Relaxed structures: SbAt3

Sheets with different numbers of (0001) layers were taken from layered SbAt3, stacked as in the bulk. Each sheet stands free in vacuum, and its atoms and in-plane lattice relaxed.

SbAt3 (R-3), relaxed in LDA (VASP):
{"group": "R-3", "cell": {"a": 7.458, "c": 20.201}, "sites": [["At", "18f", 0.0021, 0.6637, 0.0763], ["Sb", "6c", 0, 0, 0.1671]]}

SbAt3 (R-3), relaxed in optB88-vdW (CP2K):
{"group": "R-3", "cell": {"a": 7.773, "c": 21.35}, "sites": [["At", "18f", 0.0005, 0.6692, 0.2545], ["Sb", "6c", 0, 0, 0.1685]]}

A sheet of SbAt3 (R-3), 1 layer, relaxed in rVV10 (our DFT code):
8
Lattice="7.6268 0 0 -3.8134 6.605 0 0 0 16.7336" pbc="T T F"
At 1.261 2.218 6.489
At -2.523 4.404 6.489
At 1.262 6.588 6.489
Sb 0 0 8.374
Sb 3.813 2.202 8.36
At -1.262 2.219 10.245
At 2.523 4.403 10.245
At -1.261 6.588 10.245

A sheet of SbAt3 (R-3), 1 layer, relaxed in r2SCAN+D3(BJ) (VASP):
8
Lattice="7.6233 0 0 -3.8116 6.6019 0 0 0 16.7336" pbc="T T F"
At 5.102 0.037 6.524
At 1.293 2.165 6.524
At 5.04 4.4 6.524
Sb 0 0 8.366
Sb 3.812 2.201 8.368
At 2.518 0.036 10.21
At 6.333 2.163 10.21
At 2.583 4.403 10.21

A sheet of SbAt3 (R-3), 1 layer, relaxed in optB88-vdW (CP2K):
8
Lattice="7.7495 0 0 -3.8747 6.7112 0 0 0 16.7336" pbc="T T F"
At 5.183 0.029 6.479
At 1.308 2.208 6.479
At 5.133 4.474 6.479
Sb 0 0 8.367
Sb 3.875 2.237 8.367
At 2.566 0.029 10.254
At 6.441 2.208 10.254
At 2.617 4.474 10.254

A sheet of SbAt3 (R-3), 2 layers, relaxed in rVV10 (our DFT code):
16
Lattice="7.6423 0 0 -3.8212 6.6184 0 0 0 23.675" pbc="T T F"
At 1.266 2.235 6.473
At -2.519 4.405 6.473
At 1.253 6.597 6.473
Sb 3.821 2.206 8.318
Sb 0 0 8.362
At -1.252 2.227 10.22
At 2.518 4.421 10.22
At -1.267 6.589 10.22
At 1.252 2.185 13.455
At -2.555 4.442 13.455
At 1.303 6.61 13.455
Sb 0 4.412 15.313
Sb 3.821 2.206 15.357
At 2.519 0.007 17.202
At 6.377 2.178 17.202
At 2.568 4.434 17.202

A sheet of SbAt3 (R-3), 2 layers, relaxed in r2SCAN+D3(BJ) (VASP):
16
Lattice="7.6137 0 0 -3.8068 6.5936 0 0 0 23.675" pbc="T T F"
At 5.084 0.033 6.457
At 1.293 2.174 6.457
At 5.043 4.386 6.457
Sb 0 0 8.315
Sb 3.807 2.198 8.277
At 2.515 0.018 10.139
At 6.341 2.169 10.139
At 2.565 4.407 10.139
At 1.273 2.226 13.536
At -2.515 4.378 13.536
At 1.242 6.583 13.536
Sb 3.807 2.198 15.398
Sb 0 4.396 15.36
At 2.57 0.009 17.218
At 6.32 2.221 17.218
At 2.53 4.363 17.218

A sheet of SbAt3 (R-3), 2 layers, relaxed in optB88-vdW (CP2K):
16
Lattice="7.7571 0 0 -3.8785 6.7178 0 0 0 23.675" pbc="T T F"
At 5.181 0.032 6.374
At 1.316 2.215 6.374
At 5.139 4.471 6.374
Sb 3.879 2.239 8.236
Sb 0 0 8.283
At 2.575 0.002 10.14
At 6.468 2.229 10.14
At 2.593 4.487 10.14
At 1.289 2.25 13.535
At -2.575 4.477 13.535
At 1.286 6.709 13.535
Sb 3.879 2.239 15.439
Sb 0 4.479 15.392
At 2.618 0.008 17.301
At 6.441 2.264 17.301
At 2.576 4.446 17.301

A sheet of SbAt3 (R-3), 3 layers, relaxed in rVV10 (our DFT code):
24
Lattice="7.6515 0 0 -3.8258 6.6264 0 0 0 30.6165" pbc="T T F"
At 1.269 2.232 6.47
At -2.527 4.412 6.47
At 1.259 6.609 6.47
Sb 3.826 2.209 8.316
Sb 0 0 8.363
At -1.26 2.225 10.222
At 2.529 4.423 10.222
At -1.269 6.605 10.222
At 1.241 2.182 13.44
At -2.556 4.461 13.44
At 1.315 6.61 13.44
Sb 3.826 2.209 15.339
Sb 0 4.418 15.278
At 2.51 0.017 17.176
At 6.382 2.166 17.176
At 2.585 4.444 17.176
At 5.095 0.021 20.395
At 1.297 2.204 20.395
At 5.086 4.401 20.395
Sb 0 0 22.253
Sb 0 4.418 22.3
At 2.567 0.017 24.146
At 6.353 2.215 24.146
At 2.557 4.395 24.146

A sheet of SbAt3 (R-3), 3 layers, relaxed in LDA (VASP):
24
Lattice="7.4341 0 0 -3.717 6.4381 0 0 0 30.6165" pbc="T T F"
At 1.226 2.188 6.731
At -2.435 4.282 6.731
At 1.209 6.406 6.731
Sb 0 0 8.539
Sb 3.717 2.146 8.531
At -1.222 2.154 10.374
At 2.463 4.302 10.374
At -1.24 6.42 10.374
At 1.203 2.13 13.48
At -2.474 4.331 13.48
At 1.271 6.415 13.48
Sb 3.717 2.146 15.315
Sb 0 4.292 15.302
At 2.446 0.023 17.137
At 6.191 2.107 17.137
At 2.514 4.308 17.137
At 4.957 0.019 20.243
At 1.254 2.136 20.243
At 4.939 4.284 20.243
Sb 0 0 22.078
Sb 0 4.292 22.086
At 2.508 0.032 23.885
At 6.152 2.156 23.885
At 2.491 4.25 23.885

A sheet of SbAt3 (R-3), 3 layers, relaxed in r2SCAN+D3(BJ) (VASP):
24
Lattice="7.6132 0 0 -3.8066 6.5932 0 0 0 30.6165" pbc="T T F"
At 5.083 0.033 6.41
At 1.293 2.174 6.41
At 5.043 4.386 6.41
Sb 3.807 2.198 8.229
Sb 0 0 8.269
At 2.515 0.018 10.092
At 6.34 2.169 10.092
At 2.565 4.406 10.092
At 1.26 2.225 13.471
At -2.51 4.39 13.471
At 1.25 6.572 13.471
Sb 3.807 2.198 15.344
Sb 0 4.395 15.272
At 2.557 0.021 17.145
At 6.316 2.203 17.145
At 2.547 4.368 17.145
At 1.242 2.187 20.525
At -2.534 4.424 20.525
At 1.292 6.575 20.525
Sb 0 0 22.348
Sb 0 4.395 22.387
At -1.237 2.207 24.206
At 2.513 4.419 24.206
At -1.277 6.56 24.206

A sheet of SbAt3 (R-3), 3 layers, relaxed in optB88-vdW (CP2K):
24
Lattice="7.7616 0 0 -3.8808 6.7218 0 0 0 30.6165" pbc="T T F"
At 5.186 0.033 6.285
At 1.317 2.214 6.285
At 5.14 4.474 6.285
Sb 3.881 2.241 8.146
Sb 0 0 8.193
At 2.576 0.005 10.05
At 6.469 2.228 10.05
At 2.597 4.488 10.05
At 1.281 2.255 13.429
At -2.568 4.485 13.429
At 1.287 6.703 13.429
Sb 0 4.481 15.266
Sb 3.881 2.241 15.351
At 2.594 0.018 17.187
At 6.449 2.237 17.187
At 2.6 4.466 17.187
At 1.283 2.233 20.566
At -2.588 4.494 20.566
At 1.305 6.716 20.566
Sb 0 0 22.423
Sb 0 4.481 22.47
At -1.259 2.247 24.332
At 2.564 4.508 24.332
At -1.305 6.688 24.332
